Relaxed structures: Cmcm Y3Ge4(001) on Im-3m W(110)

2 cells of Y3Ge4(001) on 6 of W(110), with [110] along [1-1-1]; the film is strained by +1.9% and −3.9% in the plane and +1.0% along its normal. The learned potential PET-MAD placed the film on the substrate, for up to three pairs of terminations. DFT then relaxed up to 6 Å on each side of the interface, with the rest of the substrate held and the rest of the film rigid, and the same atoms of each slab alone.

The interface (16 Ge, 36 W and 12 Y atoms), relaxed in r2SCAN+rVV10:
64
Lattice="5.4713 0 0 -2.7356 7.7376 0 0 0 38.4" pbc="T T F"
W 0.913 1.292 6.542
W 3.648 1.292 6.542
W 0.001 3.872 6.542
W 2.737 3.872 6.542
W -0.911 6.451 6.542
W 1.825 6.451 6.542
W 0.001 0.001 8.693
W 2.737 0.001 8.693
W -0.911 2.58 8.693
W 1.825 2.58 8.693
W -1.823 5.16 8.693
W 0.913 5.16 8.693
W 0.912 1.29 10.921
W 3.648 1.29 10.921
W 0 3.869 10.921
W 2.736 3.869 10.921
W -0.912 6.448 10.921
W 1.824 6.448 10.921
W 1.823 2.575 13.149
W 2.735 0.001 13.161
W 5.468 0.002 13.155
W 4.556 2.577 13.158
W 0.908 5.157 13.156
W 3.646 5.157 13.156
W 0.905 1.289 15.392
W 3.643 1.294 15.407
W -0.004 3.848 15.378
W 2.747 3.871 15.378
W -0.908 6.458 15.383
W 1.818 6.452 15.38
W 0.913 5.117 17.541
W 5.427 0.024 17.61
W 1.827 2.571 17.595
W -1.786 5.172 17.567
W -0.02 7.733 17.632
W 4.544 2.597 17.704
Ge 2.747 3.864 19.616
Ge 1.646 6.379 19.585
Ge 0.763 1.556 19.689
Ge -1.257 6.747 19.759
Y 3.555 1.142 20.541
Y -0.041 4.252 20.533
Y 2.737 5.62 22.431
Ge 0.07 6.718 22.691
Y 1.207 1.716 22.816
Ge 4.109 2.856 22.772
Ge 2.648 3.427 24.674
Ge -1.455 7.296 24.674
Y 3.985 0.681 24.882
Y -0.119 4.55 24.882
Ge 0.822 1.972 26.246
Ge 2.19 5.841 26.246
Y 3.136 3.246 27.619
Y -0.967 7.115 27.619
Ge 4.476 0.514 27.805
Ge 0.373 4.383 27.805
Y 0.346 2.206 29.825
Y 1.714 6.075 29.825
Ge 2.973 1.098 29.871
Ge -1.13 4.967 29.871
Ge 4.445 0.548 31.896
Y 3.156 3.222 31.917
Ge 0.342 4.417 31.896
Y -0.947 7.091 31.917

The strained slab of Cmcm Y3Ge4(001) alone (16 Ge and 12 Y atoms), relaxed in r2SCAN+rVV10:
28
Lattice="5.4713 0 0 -2.7356 7.7376 0 0 0 25.6" pbc="T T F"
Ge 1.25 1.765 6.526
Ge 2.619 5.634 6.525
Y 3.956 0.72 7.619
Y -0.148 4.588 7.619
Ge 2.568 3.46 7.854
Ge -1.536 7.329 7.855
Ge 4.067 2.882 9.784
Ge -0.036 6.751 9.784
Y 1.203 1.785 9.911
Y 2.571 5.653 9.911
Ge 2.572 3.465 11.846
Ge -1.532 7.333 11.846
Y 3.908 0.718 12.054
Y -0.195 4.587 12.054
Ge 0.746 2.009 13.417
Ge 2.114 5.878 13.417
Y 3.06 3.284 14.79
Y -1.044 7.152 14.79
Ge 4.4 0.551 14.977
Ge 0.297 4.42 14.977
Ge 2.897 1.135 17.042
Y 0.27 2.243 16.997
Ge -1.207 5.004 17.042
Y 1.637 6.112 16.997
Ge 4.369 0.586 19.067
Y 3.08 3.259 19.089
Ge 0.266 4.455 19.067
Y -1.023 7.128 19.089

The interface (16 Ge, 36 W and 12 Y atoms), relaxed in r2SCAN+rVV10:
64
Lattice="5.4713 0 0 -2.7356 7.7376 0 0 0 40.32" pbc="T T F"
W 0.913 1.292 7.227
W 3.648 1.292 7.227
W 0.001 3.872 7.227
W 2.737 3.872 7.227
W -0.911 6.451 7.227
W 1.825 6.451 7.227
W 0.001 0.001 9.378
W 2.737 0.001 9.378
W -0.911 2.58 9.378
W 1.825 2.58 9.378
W -1.823 5.16 9.378
W 0.913 5.16 9.378
W 0.912 1.29 11.606
W 3.648 1.29 11.606
W 0 3.869 11.606
W 2.736 3.869 11.606
W -0.912 6.448 11.606
W 1.824 6.448 11.606
W 2.731 0.002 13.836
W -0.912 2.58 13.84
W 1.822 2.578 13.838
W 0.915 5.153 13.842
W 3.649 5.153 13.837
W 2.73 7.733 13.835
W 0.902 1.299 16.073
W 3.639 1.284 16.066
W -0.004 3.874 16.082
W 2.747 3.865 16.094
W -0.917 6.436 16.061
W 1.826 6.441 16.056
W -0.021 7.732 18.23
W 1.762 2.539 18.262
W 4.525 2.557 18.325
W 0.951 5.182 18.297
W 3.638 5.156 18.299
W -2.722 7.721 18.27
Ge -0.195 4.175 20.344
Ge 4.055 0.809 20.372
Y -1.312 7.071 20.923
Y 2.626 3.393 20.991
Ge 0.668 1.865 22.568
Ge 2.042 5.803 22.607
Y 3.68 0.682 23.597
Y -0.421 4.512 23.601
Ge 2.334 3.418 23.926
Ge -1.762 7.285 23.907
Y 0.923 1.754 25.899
Ge 3.777 2.807 25.898
Y 2.291 5.623 25.899
Ge -0.326 6.676 25.898
Ge 2.292 3.439 27.91
Ge -1.812 7.308 27.91
Y 3.628 0.693 28.118
Y -0.475 4.561 28.118
Ge 0.463 1.98 29.501
Ge 1.831 5.849 29.501
Y 2.772 3.26 30.864
Y -1.331 7.128 30.864
Ge 4.119 0.526 31.081
Ge 0.015 4.395 31.081
Ge 2.723 1.052 33.123
Y -0.027 2.224 33.09
Ge -1.381 4.92 33.123
Y 1.34 6.093 33.09

The strained slab of Cmcm Y3Ge4(001) alone (16 Ge and 12 Y atoms), relaxed in r2SCAN+rVV10:
28
Lattice="5.4713 0 0 -2.7356 7.7376 0 0 0 25.92" pbc="T T F"
Ge 3.925 0.555 6.658
Ge -0.178 4.424 6.658
Y 2.643 3.293 7.187
Y -1.461 7.161 7.187
Ge 0.038 2.142 7.901
Ge 1.406 6.01 7.901
Y 3.654 0.653 9.825
Y -0.449 4.522 9.825
Ge 2.329 3.386 10.107
Ge -1.775 7.254 10.106
Y 0.952 1.716 12.038
Ge 3.806 2.769 12.036
Y 2.32 5.585 12.038
Ge -0.297 6.638 12.036
Ge 2.321 3.401 14.049
Ge -1.783 7.27 14.049
Y 3.657 0.655 14.256
Y -0.446 4.523 14.256
Ge 0.492 1.942 15.64
Ge 1.86 5.811 15.64
Y 2.802 3.222 17.002
Y -1.302 7.091 17.002
Ge 4.148 0.489 17.22
Ge 0.045 4.357 17.22
Y 0.002 2.186 19.229
Y 1.37 6.055 19.229
Ge 2.752 1.014 19.261
Ge -1.352 4.883 19.261

The interface (16 Ge, 36 W and 12 Y atoms), relaxed in r2SCAN+rVV10:
64
Lattice="5.4713 0 0 -2.7356 7.7376 0 0 0 40.32" pbc="T T F"
W 0.913 1.292 7.102
W 3.648 1.292 7.102
W 0.001 3.872 7.102
W 2.737 3.872 7.102
W -0.911 6.451 7.102
W 1.825 6.451 7.102
W 0.001 0.001 9.253
W 2.737 0.001 9.253
W -0.911 2.58 9.253
W 1.825 2.58 9.253
W -1.823 5.16 9.253
W 0.913 5.16 9.253
W 0.912 1.29 11.481
W 3.648 1.29 11.481
W 0 3.869 11.481
W 2.736 3.869 11.481
W -0.912 6.448 11.481
W 1.824 6.448 11.481
W -0.002 0.008 13.714
W 2.73 0.011 13.721
W 1.822 2.58 13.71
W 4.557 2.58 13.718
W -1.82 5.166 13.707
W 0.915 5.16 13.712
W 0.002 3.87 15.944
W 2.74 3.861 15.943
W -0.914 6.458 15.929
W 1.827 6.468 15.929
W 0.896 1.297 15.977
W 3.647 1.29 15.972
W 1.873 2.629 18.099
W 0.922 5.162 18.112
W 3.64 5.171 18.081
W 0.012 0.006 18.201
W -0.035 7.723 18.19
W -0.888 2.605 18.273
Ge 3.927 0.836 20.313
Ge -0.304 4.443 20.295
Y 2.512 5.706 20.72
Y 1.204 1.692 20.772
Y 4.12 2.818 22.679
Y -0.004 6.656 22.709
Ge 1.504 3.867 22.785
Ge -2.611 7.73 22.816
Ge 4.078 0.617 24.731
Ge -0.014 4.479 24.725
Y 1.341 1.746 24.944
Y 2.704 5.604 24.953
Ge 3.689 2.997 26.3
Ge -0.414 6.866 26.3
Y 4.63 0.426 27.673
Y 0.526 4.295 27.673
Ge 1.867 1.544 27.883
Ge 3.235 5.413 27.883
Ge 0.36 2.149 29.931
Y 3.235 3.224 29.85
Ge 1.728 6.018 29.931
Y -0.868 7.093 29.85
Ge 1.877 1.551 31.877
Ge 3.245 5.42 31.877
Y 4.591 0.42 32.131
Y 0.487 4.289 32.131
Ge 3.181 3.249 33.216
Ge -0.923 7.118 33.216

The strained slab of Cmcm Y3Ge4(001) alone (16 Ge and 12 Y atoms), relaxed in r2SCAN+rVV10:
28
Lattice="5.4713 0 0 -2.7356 7.7376 0 0 0 25.6" pbc="T T F"
Ge 4.141 0.6 6.548
Y 1.341 1.817 6.542
Ge 0.037 4.469 6.548
Y 2.708 5.686 6.542
Ge 0.126 0.091 8.556
Y 4.115 2.818 8.634
Ge 1.493 3.959 8.556
Y 0.012 6.687 8.634
Ge 4.066 0.646 10.633
Ge -0.038 4.514 10.633
Y 1.304 1.791 10.823
Y 2.671 5.66 10.823
Ge 3.658 3.046 12.171
Ge -0.445 6.915 12.171
Y 4.599 0.475 13.544
Y 0.495 4.344 13.544
Ge 1.836 1.593 13.754
Ge 3.204 5.462 13.754
Y 3.204 3.274 15.721
Y -0.899 7.142 15.721
Ge 0.329 2.198 15.802
Ge 1.697 6.067 15.802
Ge 1.846 1.6 17.748
Ge 3.214 5.469 17.748
Y 4.56 0.469 18.001
Y 0.456 4.338 18.001
Ge 3.15 3.298 19.087
Ge -0.954 7.167 19.087
